Relaxed structures from a DFT study of the etch step (*O)SiF3 + FNO(g) → *ONO + SiF4(g) (FNO breaking the last Si-O back bond; once the site has reacted with 1 HF) on α-quartz SiO2(0001) with 9.7 F per nm²

They can include metastable forms, forms that only their symmetry keeps from distorting, and reference structures, such as a clean host or a free molecule. Many lattices were held, and may come from another functional. Learned potentials proposed many of the starting structures, and made any amorphous part.

A slab (16 F, 15 H, 1 N, 71 O and 35 Si atoms), relaxed in r2SCAN+rVV10 with the first 56 atoms held:
138
Lattice="12.8783 0 0 -6.4392 11.153 0 0 0 25" pbc="T T F"
O 4.898 0.035 6
H 0.004 0.703 6.009
O 0.299 1.628 6
H 8.283 2.296 6.009
O 8.578 3.221 6
H 3.683 3.89 6.009
O 3.978 4.815 6
H -0.916 5.483 6.009
O -0.621 6.408 6
H 7.363 7.076 6.009
O 7.658 8.001 6
H 2.764 8.669 6.009
O 3.058 9.595 6
H -1.836 10.263 6.009
H 6.634 0.006 6.192
H 2.035 1.599 6.192
H 10.314 3.192 6.192
H 5.714 4.786 6.192
H 1.115 6.379 6.192
H -3.484 7.972 6.192
H 4.794 9.565 6.192
O 7.541 0.274 6.441
O 2.942 1.867 6.441
O -1.658 3.46 6.441
O 6.621 5.053 6.441
O 2.022 6.647 6.441
O -2.578 8.24 6.441
O 5.701 9.833 6.441
Si 4.106 0.968 7.098
Si -0.493 2.562 7.098
Si 7.786 4.155 7.098
Si 3.187 5.748 7.098
Si -1.413 7.341 7.098
Si 6.866 8.935 7.098
Si 2.267 10.528 7.098
O 9.677 0.513 7.697
O 5.077 2.107 7.697
O 0.478 3.7 7.697
O 8.757 5.293 7.697
O 4.157 6.887 7.697
O -0.442 8.48 7.697
O -5.042 10.073 7.697
O -0.869 1.538 8.291
O 7.41 3.131 8.291
O 2.81 4.724 8.291
O -1.789 6.317 8.291
O 6.49 7.911 8.291
O 1.891 9.504 8.291
O -2.709 11.097 8.291
Si 10.744 0.739 8.89
Si 6.144 2.333 8.89
Si 1.545 3.926 8.89
Si -3.054 5.519 8.89
Si 5.225 7.113 8.89
Si 0.625 8.706 8.89
Si -3.974 10.299 8.89
O 6.631 0.921 9.502
O 2.062 2.533 9.532
O 10.334 4.11 9.485
O 5.734 5.711 9.502
O 1.127 7.298 9.492
O -3.466 8.893 9.487
O 4.804 10.473 9.468
O 10.046 1.571 10.087
O 5.451 3.17 10.085
O 0.849 4.769 10.085
O 9.122 6.37 10.087
O 4.476 7.934 10.059
O -0.079 9.542 10.088
O -4.684 11.146 10.068
Si 4.411 9.432 10.64
Si 1.723 1.47 10.71
Si 9.982 3.071 10.671
Si 5.4 4.662 10.687
Si 0.825 6.261 10.694
Si -3.778 7.871 10.701
Si -0.157 11.036 10.695
O 2.929 9.742 11.195
O 4.819 0.152 11.312
O 0.242 1.769 11.291
O 8.508 3.349 11.25
O 3.931 4.909 11.296
O -0.618 6.52 11.353
O 7.662 8.21 11.354
O -2.648 8.043 11.838
O 7.347 0.07 11.903
O 2.768 1.598 11.94
O -1.834 3.255 11.878
O 6.473 4.849 11.882
O 1.932 6.46 11.855
O 5.441 9.579 11.862
Si 2.248 10.514 12.44
Si -0.509 2.568 12.474
Si 7.779 4.116 12.475
Si 3.219 5.729 12.491
Si -1.386 7.328 12.523
Si 6.83 9.027 12.475
Si 4.087 0.893 12.556
O 9.673 0.491 13.047
O -5.214 10.327 12.959
O 0.435 3.716 13.104
O 8.751 5.232 13.118
O 4.214 6.836 13.109
O 5.013 2.062 13.185
O -0.436 8.444 13.215
H -5.695 10.948 13.521
O 7.414 3.034 13.607
O 1.951 9.456 13.619
O -0.865 1.514 13.657
O 2.807 4.698 13.668
O -1.805 6.298 13.691
O 6.486 8.032 13.7
O -2.622 10.966 13.715
Si 10.767 0.66 14.209
Si 1.579 3.845 14.227
Si 5.336 7.067 14.243
Si 0.799 8.543 14.249
Si 6.176 2.265 14.282
Si -2.999 5.395 14.25
F -3.595 8.63 14.357
F 1.378 7.106 14.542
F 2.078 2.403 14.634
F 10.471 3.987 14.645
F 5.985 5.693 14.653
F 4.908 10.417 14.654
F 6.696 0.873 14.799
Si -3.223 10.07 14.889
F 10.131 1.319 15.475
F 5.674 3.12 15.491
F 0.993 4.474 15.537
F 4.661 7.658 15.527
F 9.267 6.007 15.553
F 0.361 9.126 15.627
F -4.507 10.691 15.553
F -2.167 9.775 16.001
F 4.048 1.191 16.254
N 3.225 2.248 17.111
O 2.499 1.712 17.779

A slab (16 F, 15 H, 1 N, 71 O and 35 Si atoms), relaxed in r2SCAN+rVV10 with the first 56 atoms held:
138
Lattice="12.8783 0 0 -6.4392 11.153 0 0 0 25" pbc="T T F"
O 4.898 0.035 6
H 0.004 0.703 6.009
O 0.299 1.628 6
H 8.283 2.296 6.009
O 8.578 3.221 6
H 3.683 3.89 6.009
O 3.978 4.815 6
H -0.916 5.483 6.009
O -0.621 6.408 6
H 7.363 7.076 6.009
O 7.658 8.001 6
H 2.764 8.669 6.009
O 3.058 9.595 6
H -1.836 10.263 6.009
H 6.634 0.006 6.192
H 2.035 1.599 6.192
H 10.314 3.192 6.192
H 5.714 4.786 6.192
H 1.115 6.379 6.192
H -3.484 7.972 6.192
H 4.794 9.565 6.192
O 7.541 0.274 6.441
O 2.942 1.867 6.441
O -1.658 3.46 6.441
O 6.621 5.053 6.441
O 2.022 6.647 6.441
O -2.578 8.24 6.441
O 5.701 9.833 6.441
Si 4.106 0.968 7.098
Si -0.493 2.562 7.098
Si 7.786 4.155 7.098
Si 3.187 5.748 7.098
Si -1.413 7.341 7.098
Si 6.866 8.935 7.098
Si 2.267 10.528 7.098
O 9.677 0.513 7.697
O 5.077 2.107 7.697
O 0.478 3.7 7.697
O 8.757 5.293 7.697
O 4.157 6.887 7.697
O -0.442 8.48 7.697
O -5.042 10.073 7.697
O -0.869 1.538 8.291
O 7.41 3.131 8.291
O 2.81 4.724 8.291
O -1.789 6.317 8.291
O 6.49 7.911 8.291
O 1.891 9.504 8.291
O -2.709 11.097 8.291
Si 10.744 0.739 8.89
Si 6.144 2.333 8.89
Si 1.545 3.926 8.89
Si -3.054 5.519 8.89
Si 5.225 7.113 8.89
Si 0.625 8.706 8.89
Si -3.974 10.299 8.89
O 6.685 0.914 9.428
O 2.061 2.517 9.49
O 10.315 4.118 9.526
O 5.68 5.703 9.527
O 1.106 7.288 9.489
O -3.468 8.886 9.465
O 4.807 10.486 9.5
O 10.04 1.576 10.082
O 5.456 3.156 10.098
O 0.867 4.753 10.099
O 9.121 6.374 10.083
O 4.5 7.954 10.071
O -0.059 9.543 10.088
O -4.684 11.128 10.078
Si -0.137 11.06 10.631
Si 1.729 1.471 10.679
Si 9.985 3.062 10.708
Si 5.38 4.645 10.717
Si 0.821 6.251 10.694
Si -3.731 7.873 10.694
Si 4.449 9.443 10.681
O 4.825 0.228 11.15
O 0.239 1.739 11.248
O 8.523 3.315 11.335
O 2.987 9.75 11.293
O 3.925 4.851 11.39
O -0.621 6.447 11.371
O 7.732 8.209 11.398
O 7.36 0.13 11.837
O 1.938 6.475 11.842
O -2.57 8.062 11.781
O 2.763 1.61 11.904
O -1.807 3.211 11.906
O 6.484 4.851 11.878
O 5.533 9.585 11.873
Si 2.24 10.604 12.45
Si 4.047 0.783 12.464
Si -0.481 2.498 12.472
Si 7.754 4.1 12.524
Si 3.189 5.734 12.53
Si -1.36 7.319 12.52
Si 6.856 8.934 12.527
O 9.655 0.607 13.034
O 0.493 3.578 13.146
O 4.201 6.837 13.127
O 4.974 1.892 13.211
O 8.715 5.209 13.189
O -0.321 8.373 13.16
O -5.244 10.244 13.185
O -2.725 10.686 13.374
H -5.836 10.992 13.389
O 12.076 1.377 13.613
O 7.303 3.053 13.663
O -1.848 6.329 13.689
O 6.504 7.899 13.698
O 1.886 9.664 13.7
O 2.688 4.811 13.765
Si 10.764 0.642 14.195
Si 6.147 2.124 14.27
Si -3 5.402 14.282
Si 5.322 6.992 14.272
F -3.577 8.645 14.311
Si 0.793 8.653 14.28
Si 1.335 4.193 14.359
F 10.51 3.996 14.637
Si -3.797 10.234 14.598
F 4.773 10.345 14.612
F 2.175 0.779 14.723
F 6.805 0.764 14.714
F 5.894 5.579 14.67
F 1.598 7.359 14.671
F 0.408 5.206 15.114
F 10.227 1.348 15.481
F 1.729 3.152 15.474
F 5.548 2.771 15.572
F 9.294 5.972 15.615
F 4.699 7.609 15.567
F 0.137 9.194 15.591
F -5.032 9.952 15.655
F -2.69 10.453 15.848
N 2.917 1.093 16.598
O 2.142 0.816 17.313

A slab (16 F, 15 H, 1 N, 71 O and 35 Si atoms), relaxed in r2SCAN+rVV10 with the first 56 atoms held:
138
Lattice="12.8783 0 0 -6.4392 11.153 0 0 0 25" pbc="T T F"
O 4.898 0.035 6
H 0.004 0.703 6.009
O 0.299 1.628 6
H 8.283 2.296 6.009
O 8.578 3.221 6
H 3.683 3.89 6.009
O 3.978 4.815 6
H -0.916 5.483 6.009
O -0.621 6.408 6
H 7.363 7.076 6.009
O 7.658 8.001 6
H 2.764 8.669 6.009
O 3.058 9.595 6
H -1.836 10.263 6.009
H 6.634 0.006 6.192
H 2.035 1.599 6.192
H 10.314 3.192 6.192
H 5.714 4.786 6.192
H 1.115 6.379 6.192
H -3.484 7.972 6.192
H 4.794 9.565 6.192
O 7.541 0.274 6.441
O 2.942 1.867 6.441
O -1.658 3.46 6.441
O 6.621 5.053 6.441
O 2.022 6.647 6.441
O -2.578 8.24 6.441
O 5.701 9.833 6.441
Si 4.106 0.968 7.098
Si -0.493 2.562 7.098
Si 7.786 4.155 7.098
Si 3.187 5.748 7.098
Si -1.413 7.341 7.098
Si 6.866 8.935 7.098
Si 2.267 10.528 7.098
O 9.677 0.513 7.697
O 5.077 2.107 7.697
O 0.478 3.7 7.697
O 8.757 5.293 7.697
O 4.157 6.887 7.697
O -0.442 8.48 7.697
O -5.042 10.073 7.697
O -0.869 1.538 8.291
O 7.41 3.131 8.291
O 2.81 4.724 8.291
O -1.789 6.317 8.291
O 6.49 7.911 8.291
O 1.891 9.504 8.291
O -2.709 11.097 8.291
Si 10.744 0.739 8.89
Si 6.144 2.333 8.89
Si 1.545 3.926 8.89
Si -3.054 5.519 8.89
Si 5.225 7.113 8.89
Si 0.625 8.706 8.89
Si -3.974 10.299 8.89
O -3.464 8.868 9.411
O 6.561 0.914 9.535
O 2.072 2.523 9.508
O 10.349 4.115 9.489
O 5.723 5.705 9.488
O 1.115 7.282 9.461
O 4.807 10.483 9.491
O 10.045 1.58 10.082
O 5.45 3.183 10.081
O 0.87 4.754 10.098
O 9.1 6.354 10.074
O 4.523 7.947 10.086
O -0.069 9.533 10.096
O -4.649 11.13 10.099
Si -3.738 7.866 10.643
Si 1.77 1.475 10.705
Si 10.014 3.077 10.68
Si 5.401 4.672 10.688
Si 0.823 6.258 10.675
Si 4.471 9.443 10.682
Si -0.173 11.014 10.736
O 0.288 1.745 11.296
O 8.548 3.372 11.277
O 3.946 4.937 11.328
O -0.619 6.464 11.338
O 7.727 8.232 11.321
O 3.009 9.724 11.295
O 4.826 0.036 11.446
O -2.567 8.057 11.708
O 1.934 6.515 11.819
O 7.402 0.089 11.87
O 2.821 1.61 11.924
O -1.782 3.238 11.873
O 6.499 4.884 11.855
O 5.563 9.619 11.864
Si -0.46 2.55 12.477
Si 7.818 4.194 12.462
Si 3.21 5.802 12.48
Si -1.354 7.355 12.473
Si 6.879 8.925 12.489
Si 2.279 10.55 12.479
Si 4.063 0.844 12.648
O 9.696 0.545 13.067
O 0.493 3.681 13.113
O 8.78 5.326 13.082
O 4.179 6.926 13.102
O -0.353 8.473 13.067
O 5.093 2.005 13.172
O -5.175 10.175 13.207
H -5.729 10.94 13.446
O -0.806 1.474 13.645
O 7.441 3.156 13.64
O 6.542 7.821 13.593
O 2.772 4.841 13.695
O -1.772 6.37 13.679
O 1.934 9.556 13.702
O -2.807 11.124 13.916
F -3.272 8.745 14.041
Si 10.811 0.657 14.22
Si 6.292 2.216 14.21
Si -2.984 5.492 14.236
Si 5.326 7.014 14.232
Si 0.727 8.651 14.241
Si 1.562 3.979 14.274
F 6.927 0.837 14.638
F 10.457 4.068 14.628
F 5.82 5.57 14.627
F 4.901 10.383 14.624
F 1.316 7.257 14.672
F 2.205 2.659 14.835
Si -3.925 10.03 14.812
F 1.683 0.223 15.291
F 10.215 1.33 15.498
F 5.713 2.827 15.547
F 0.846 4.676 15.478
F 9.263 6.104 15.526
F 4.756 7.678 15.525
F 0.072 9.293 15.509
F -5.001 9.079 15.577
N 4.299 0.744 16.09
F -2.841 10.041 16.116
O 3.566 1.34 16.634

A slab (16 F, 15 H, 1 N, 71 O and 35 Si atoms), relaxed in r2SCAN+rVV10 with the first 56 atoms held:
138
Lattice="12.8783 0 0 -6.4392 11.153 0 0 0 25" pbc="T T F"
O 4.898 0.035 6
H 0.004 0.703 6.009
O 0.299 1.628 6
H 8.283 2.296 6.009
O 8.578 3.221 6
H 3.683 3.89 6.009
O 3.978 4.815 6
H -0.916 5.483 6.009
O -0.621 6.408 6
H 7.363 7.076 6.009
O 7.658 8.001 6
H 2.764 8.669 6.009
O 3.058 9.595 6
H -1.836 10.263 6.009
H 6.634 0.006 6.192
H 2.035 1.599 6.192
H 10.314 3.192 6.192
H 5.714 4.786 6.192
H 1.115 6.379 6.192
H -3.484 7.972 6.192
H 4.794 9.565 6.192
O 7.541 0.274 6.441
O 2.942 1.867 6.441
O -1.658 3.46 6.441
O 6.621 5.053 6.441
O 2.022 6.647 6.441
O -2.578 8.24 6.441
O 5.701 9.833 6.441
Si 4.106 0.968 7.098
Si -0.493 2.562 7.098
Si 7.786 4.155 7.098
Si 3.187 5.748 7.098
Si -1.413 7.341 7.098
Si 6.866 8.935 7.098
Si 2.267 10.528 7.098
O 9.677 0.513 7.697
O 5.077 2.107 7.697
O 0.478 3.7 7.697
O 8.757 5.293 7.697
O 4.157 6.887 7.697
O -0.442 8.48 7.697
O -5.042 10.073 7.697
O -0.869 1.538 8.291
O 7.41 3.131 8.291
O 2.81 4.724 8.291
O -1.789 6.317 8.291
O 6.49 7.911 8.291
O 1.891 9.504 8.291
O -2.709 11.097 8.291
Si 10.744 0.739 8.89
Si 6.144 2.333 8.89
Si 1.545 3.926 8.89
Si -3.054 5.519 8.89
Si 5.225 7.113 8.89
Si 0.625 8.706 8.89
Si -3.974 10.299 8.89
O 6.637 0.918 9.488
O 2.051 2.524 9.506
O 10.332 4.108 9.479
O 5.729 5.702 9.486
O 1.123 7.294 9.487
O -3.485 8.887 9.5
O 4.789 10.473 9.478
O 10.05 1.577 10.088
O 5.459 3.17 10.094
O 0.841 4.763 10.082
O 9.122 6.356 10.088
O 4.503 7.94 10.074
O -0.075 9.539 10.087
O -4.67 11.144 10.076
Si 1.726 1.475 10.699
Si 10.016 3.076 10.681
Si 5.409 4.67 10.687
Si 0.795 6.257 10.682
Si -3.823 7.853 10.698
Si 4.446 9.436 10.672
Si -0.132 11.035 10.684
O 4.839 0.145 11.298
O 0.256 1.745 11.3
O 8.553 3.358 11.299
O 3.941 4.929 11.303
O -0.674 6.521 11.296
O 7.597 8.123 11.327
O 2.968 9.707 11.266
O 7.384 0.085 11.874
O 2.816 1.665 11.884
O -1.768 3.276 11.852
O 6.506 4.875 11.86
O 1.883 6.45 11.862
O -2.729 8.033 11.88
O 5.509 9.625 11.862
Si 4.125 0.958 12.5
Si -0.473 2.555 12.49
Si 7.814 4.173 12.482
Si 3.205 5.763 12.477
Si -1.407 7.345 12.477
Si 6.867 9.01 12.483
Si 2.266 10.531 12.467
O -5.161 10.27 12.98
O 9.692 0.508 13.059
O 5.103 2.091 13.116
O 0.514 3.682 13.1
O 8.795 5.289 13.124
O 4.18 6.913 13.051
O -0.427 8.482 13.072
H -4.284 10.222 13.394
O -0.876 1.556 13.689
O 7.435 3.156 13.674
O 2.828 4.765 13.69
O -1.76 6.345 13.701
O 6.481 8.01 13.709
O 1.895 9.528 13.68
O -2.691 11.041 13.701
Si 10.794 0.659 14.225
Si 6.234 2.274 14.248
Si 1.631 3.858 14.243
Si -2.91 5.366 14.222
Si 5.282 7.08 14.218
Si 0.685 8.637 14.223
F 10.57 3.943 14.516
F 5.853 5.661 14.599
F 6.828 0.875 14.675
F 2.217 2.458 14.675
F 1.241 7.231 14.659
F 4.898 10.4 14.656
F -3.811 8.394 14.862
N 4.151 0.386 15.162
F 10.137 1.299 15.494
F 5.629 2.939 15.529
F 0.99 4.49 15.523
F 4.591 7.673 15.491
F 0.024 9.287 15.489
F 9.413 5.862 15.607
O -2.634 10.799 15.95
Si -4.568 8.497 16.237
F -5.3 9.876 16.282
F 7.255 7.36 16.402
F -3.527 8.41 17.393

A slab (16 F, 15 H, 1 N, 71 O and 35 Si atoms), relaxed in r2SCAN+rVV10 with the first 56 atoms held:
138
Lattice="12.8783 0 0 -6.4392 11.153 0 0 0 25" pbc="T T F"
O 4.898 0.035 6
H 0.004 0.703 6.009
O 0.299 1.628 6
H 8.283 2.296 6.009
O 8.578 3.221 6
H 3.683 3.89 6.009
O 3.978 4.815 6
H -0.916 5.483 6.009
O -0.621 6.408 6
H 7.363 7.076 6.009
O 7.658 8.001 6
H 2.764 8.669 6.009
O 3.058 9.595 6
H -1.836 10.263 6.009
H 6.634 0.006 6.192
H 2.035 1.599 6.192
H 10.314 3.192 6.192
H 5.714 4.786 6.192
H 1.115 6.379 6.192
H -3.484 7.972 6.192
H 4.794 9.565 6.192
O 7.541 0.274 6.441
O 2.942 1.867 6.441
O -1.658 3.46 6.441
O 6.621 5.053 6.441
O 2.022 6.647 6.441
O -2.578 8.24 6.441
O 5.701 9.833 6.441
Si 4.106 0.968 7.098
Si -0.493 2.562 7.098
Si 7.786 4.155 7.098
Si 3.187 5.748 7.098
Si -1.413 7.341 7.098
Si 6.866 8.935 7.098
Si 2.267 10.528 7.098
O 9.677 0.513 7.697
O 5.077 2.107 7.697
O 0.478 3.7 7.697
O 8.757 5.293 7.697
O 4.157 6.887 7.697
O -0.442 8.48 7.697
O -5.042 10.073 7.697
O -0.869 1.538 8.291
O 7.41 3.131 8.291
O 2.81 4.724 8.291
O -1.789 6.317 8.291
O 6.49 7.911 8.291
O 1.891 9.504 8.291
O -2.709 11.097 8.291
Si 10.744 0.739 8.89
Si 6.144 2.333 8.89
Si 1.545 3.926 8.89
Si -3.054 5.519 8.89
Si 5.225 7.113 8.89
Si 0.625 8.706 8.89
Si -3.974 10.299 8.89
O 6.63 0.919 9.495
O 2.05 2.524 9.511
O 10.323 4.11 9.493
O 5.73 5.706 9.492
O 1.13 7.297 9.488
O -3.464 8.892 9.489
O 4.793 10.474 9.481
O 10.05 1.577 10.09
O 5.451 3.174 10.084
O 0.848 4.764 10.085
O 9.122 6.365 10.083
O 4.487 7.936 10.066
O -0.079 9.539 10.086
O -4.677 11.142 10.075
Si 1.723 1.472 10.701
Si 9.998 3.073 10.689
Si 5.402 4.667 10.687
Si 0.806 6.26 10.684
Si -3.802 7.864 10.691
Si 4.426 9.43 10.661
Si -0.146 11.033 10.688
O 2.947 9.715 11.241
O 4.825 0.134 11.305
O 0.251 1.751 11.302
O 8.533 3.34 11.307
O 3.936 4.928 11.303
O -0.663 6.522 11.295
O 7.612 8.167 11.295
O 7.373 0.082 11.879
O 2.796 1.649 11.901
O -1.795 3.272 11.873
O 6.493 4.871 11.864
O 1.895 6.453 11.866
O -2.712 8.035 11.873
O 5.472 9.589 11.87
Si 4.134 0.982 12.5
Si -0.482 2.568 12.486
Si 7.803 4.173 12.486
Si 3.207 5.753 12.488
Si -1.393 7.346 12.478
Si 6.849 8.986 12.464
Si 2.259 10.528 12.457
O 9.695 0.503 13.045
O 5.129 2.161 13.007
O -5.096 10.202 12.96
O 0.493 3.697 13.104
O 8.786 5.31 13.083
O 4.19 6.883 13.087
O -0.399 8.472 13.074
O -0.868 1.555 13.687
O 7.432 3.182 13.705
O 2.822 4.745 13.69
O -1.755 6.335 13.687
O 6.505 7.981 13.686
O 1.922 9.518 13.671
O 3.877 0.037 13.769
H -5.355 10.639 13.783
Si 10.786 0.667 14.215
Si 6.203 2.285 14.204
Si 1.616 3.854 14.247
Si -2.974 5.455 14.229
Si 5.311 7.067 14.231
Si 0.725 8.608 14.217
F 6.755 0.867 14.616
F 5.901 5.665 14.643
F 1.292 7.197 14.622
F 4.933 10.421 14.645
F 2.179 2.443 14.666
F 10.451 4.043 14.659
F -2.822 8.904 14.874
Si -2.967 10.448 15.12
F 10.125 1.303 15.482
F 5.526 2.901 15.473
F 0.983 4.49 15.529
F 9.287 6.111 15.515
F 4.656 7.687 15.51
F 0.097 9.231 15.509
F -4.457 10.792 15.498
F -2.038 10.931 16.275
F -3.683 8.934 17.466
N -2.497 7.907 17.614
O -2.782 7.091 18.333

A slab (16 F, 15 H, 1 N, 71 O and 35 Si atoms), relaxed in r2SCAN+rVV10 with the first 56 atoms held:
138
Lattice="12.8783 0 0 -6.4392 11.153 0 0 0 25" pbc="T T F"
O 4.898 0.035 6
H 0.004 0.703 6.009
O 0.299 1.628 6
H 8.283 2.296 6.009
O 8.578 3.221 6
H 3.683 3.89 6.009
O 3.978 4.815 6
H -0.916 5.483 6.009
O -0.621 6.408 6
H 7.363 7.076 6.009
O 7.658 8.001 6
H 2.764 8.669 6.009
O 3.058 9.595 6
H -1.836 10.263 6.009
H 6.634 0.006 6.192
H 2.035 1.599 6.192
H 10.314 3.192 6.192
H 5.714 4.786 6.192
H 1.115 6.379 6.192
H -3.484 7.972 6.192
H 4.794 9.565 6.192
O 7.541 0.274 6.441
O 2.942 1.867 6.441
O -1.658 3.46 6.441
O 6.621 5.053 6.441
O 2.022 6.647 6.441
O -2.578 8.24 6.441
O 5.701 9.833 6.441
Si 4.106 0.968 7.098
Si -0.493 2.562 7.098
Si 7.786 4.155 7.098
Si 3.187 5.748 7.098
Si -1.413 7.341 7.098
Si 6.866 8.935 7.098
Si 2.267 10.528 7.098
O 9.677 0.513 7.697
O 5.077 2.107 7.697
O 0.478 3.7 7.697
O 8.757 5.293 7.697
O 4.157 6.887 7.697
O -0.442 8.48 7.697
O -5.042 10.073 7.697
O -0.869 1.538 8.291
O 7.41 3.131 8.291
O 2.81 4.724 8.291
O -1.789 6.317 8.291
O 6.49 7.911 8.291
O 1.891 9.504 8.291
O -2.709 11.097 8.291
Si 10.744 0.739 8.89
Si 6.144 2.333 8.89
Si 1.545 3.926 8.89
Si -3.054 5.519 8.89
Si 5.225 7.113 8.89
Si 0.625 8.706 8.89
Si -3.974 10.299 8.89
O 6.633 0.918 9.489
O 2.05 2.524 9.513
O 10.33 4.109 9.484
O 5.719 5.703 9.495
O 1.126 7.296 9.489
O -3.466 8.891 9.489
O 4.8 10.477 9.485
O 10.044 1.575 10.085
O 5.448 3.17 10.087
O 0.846 4.766 10.083
O 9.125 6.365 10.085
O 4.493 7.938 10.067
O -0.079 9.54 10.086
O -4.672 11.141 10.078
Si 1.721 1.472 10.702
Si 9.997 3.073 10.679
Si 5.393 4.665 10.691
Si 0.805 6.26 10.687
Si -3.799 7.864 10.693
Si 4.434 9.432 10.664
Si -0.138 11.035 10.685
O 2.954 9.716 11.24
O 4.837 0.146 11.309
O 0.244 1.738 11.296
O 8.527 3.349 11.279
O 3.93 4.918 11.319
O -0.661 6.523 11.305
O 7.618 8.165 11.304
O 7.385 0.087 11.87
O 2.795 1.648 11.904
O -1.803 3.264 11.868
O 6.489 4.869 11.864
O 1.897 6.46 11.863
O -2.709 8.043 11.874
O 5.478 9.585 11.878
Si 4.135 0.988 12.498
Si -0.481 2.572 12.476
Si 7.81 4.178 12.467
Si 3.194 5.745 12.502
Si -1.394 7.349 12.486
Si 6.846 8.967 12.478
Si 2.266 10.528 12.455
O 9.704 0.501 13.045
O 5.121 2.159 13.041
O -5.097 10.174 13.003
O 0.498 3.704 13.064
O 8.791 5.313 13.061
O 4.181 6.87 13.106
O -0.409 8.482 13.085
O -0.862 1.562 13.685
O 7.457 3.167 13.678
O 2.788 4.749 13.701
O -1.77 6.351 13.698
O 6.501 7.949 13.687
O 1.923 9.517 13.666
O 3.869 0.019 13.754
H -5.425 10.668 13.766
Si 10.796 0.671 14.214
Si 6.249 2.256 14.188
Si -2.996 5.474 14.234
Si 5.313 7.031 14.242
Si 0.719 8.624 14.225
Si 1.57 3.879 14.264
F 6.8 0.825 14.556
F 5.904 5.623 14.632
F 1.279 7.216 14.644
F 4.953 10.428 14.644
F 2.09 2.449 14.688
F 10.423 4.063 14.678
F -2.808 8.983 15.104
Si -2.967 10.541 15.154
F 10.133 1.298 15.484
F 5.637 2.833 15.511
F 0.816 4.525 15.47
F 9.223 6.145 15.485
F 4.688 7.649 15.537
F 0.095 9.277 15.505
F -4.456 10.863 15.556
F -2.066 11.126 16.293
F 3.344 4.257 16.47
N 3.555 2.93 17.3
O 4.295 3.11 18.127

A slab (16 F, 15 H, 1 N, 71 O and 35 Si atoms), relaxed in r2SCAN+rVV10 with the first 56 atoms held:
138
Lattice="12.8783 0 0 -6.4392 11.153 0 0 0 25" pbc="T T F"
O 4.898 0.035 6
H 0.004 0.703 6.009
O 0.299 1.628 6
H 8.283 2.296 6.009
O 8.578 3.221 6
H 3.683 3.89 6.009
O 3.978 4.815 6
H -0.916 5.483 6.009
O -0.621 6.408 6
H 7.363 7.076 6.009
O 7.658 8.001 6
H 2.764 8.669 6.009
O 3.058 9.595 6
H -1.836 10.263 6.009
H 6.634 0.006 6.192
H 2.035 1.599 6.192
H 10.314 3.192 6.192
H 5.714 4.786 6.192
H 1.115 6.379 6.192
H -3.484 7.972 6.192
H 4.794 9.565 6.192
O 7.541 0.274 6.441
O 2.942 1.867 6.441
O -1.658 3.46 6.441
O 6.621 5.053 6.441
O 2.022 6.647 6.441
O -2.578 8.24 6.441
O 5.701 9.833 6.441
Si 4.106 0.968 7.098
Si -0.493 2.562 7.098
Si 7.786 4.155 7.098
Si 3.187 5.748 7.098
Si -1.413 7.341 7.098
Si 6.866 8.935 7.098
Si 2.267 10.528 7.098
O 9.677 0.513 7.697
O 5.077 2.107 7.697
O 0.478 3.7 7.697
O 8.757 5.293 7.697
O 4.157 6.887 7.697
O -0.442 8.48 7.697
O -5.042 10.073 7.697
O -0.869 1.538 8.291
O 7.41 3.131 8.291
O 2.81 4.724 8.291
O -1.789 6.317 8.291
O 6.49 7.911 8.291
O 1.891 9.504 8.291
O -2.709 11.097 8.291
Si 10.744 0.739 8.89
Si 6.144 2.333 8.89
Si 1.545 3.926 8.89
Si -3.054 5.519 8.89
Si 5.225 7.113 8.89
Si 0.625 8.706 8.89
Si -3.974 10.299 8.89
O 6.635 0.92 9.494
O 2.048 2.523 9.511
O 10.323 4.11 9.493
O 5.729 5.704 9.49
O 1.127 7.297 9.491
O -3.463 8.894 9.491
O 4.797 10.474 9.479
O 10.051 1.575 10.09
O 5.449 3.172 10.084
O 0.848 4.765 10.085
O 9.123 6.367 10.082
O 4.488 7.936 10.067
O -0.078 9.54 10.085
O -4.679 11.142 10.075
Si 1.72 1.472 10.7
Si 9.996 3.072 10.689
Si 5.402 4.667 10.685
Si 0.804 6.259 10.688
Si -3.799 7.865 10.693
Si 4.429 9.431 10.659
Si -0.142 11.035 10.686
O 2.949 9.719 11.235
O 4.828 0.141 11.299
O 0.249 1.751 11.304
O 8.528 3.334 11.301
O 3.936 4.929 11.303
O -0.662 6.519 11.305
O 7.616 8.17 11.299
O 7.373 0.08 11.881
O 2.794 1.651 11.899
O -1.797 3.27 11.874
O 6.494 4.871 11.86
O 1.894 6.452 11.868
O -2.709 8.037 11.875
O 5.473 9.589 11.87
Si 4.134 0.986 12.493
Si -0.484 2.569 12.488
Si 7.806 4.174 12.48
Si 3.207 5.75 12.489
Si -1.397 7.341 12.489
Si 6.848 8.983 12.467
Si 2.261 10.526 12.454
O 9.695 0.499 13.05
O 5.124 2.161 13.012
O -5.1 10.199 12.974
O 0.492 3.696 13.107
O 8.793 5.309 13.065
O 4.186 6.882 13.092
O -0.403 8.47 13.085
O -0.868 1.554 13.689
O 7.432 3.184 13.7
O 2.823 4.739 13.689
O -1.765 6.336 13.697
O 6.504 7.976 13.687
O 1.928 9.507 13.662
O 3.873 0.027 13.753
H -5.383 10.648 13.781
Si 10.79 0.66 14.217
Si 6.204 2.29 14.203
Si 1.618 3.849 14.247
Si -2.993 5.466 14.24
Si 5.314 7.057 14.231
Si 0.728 8.608 14.22
F 6.753 0.871 14.617
F 5.902 5.652 14.633
F 1.292 7.199 14.635
F 4.945 10.414 14.636
F 2.18 2.433 14.659
F 10.429 4.053 14.675
F -2.809 8.91 14.929
Si -2.952 10.458 15.114
F 10.133 1.282 15.492
F 5.527 2.904 15.474
F 0.994 4.479 15.536
F 9.226 6.129 15.493
F 4.667 7.672 15.517
F 0.117 9.255 15.509
F -4.441 10.765 15.533
F -2.046 10.983 16.273
F -2.106 8.352 17.61
O -0.482 9.639 18.402
N -1.149 8.8 18.755
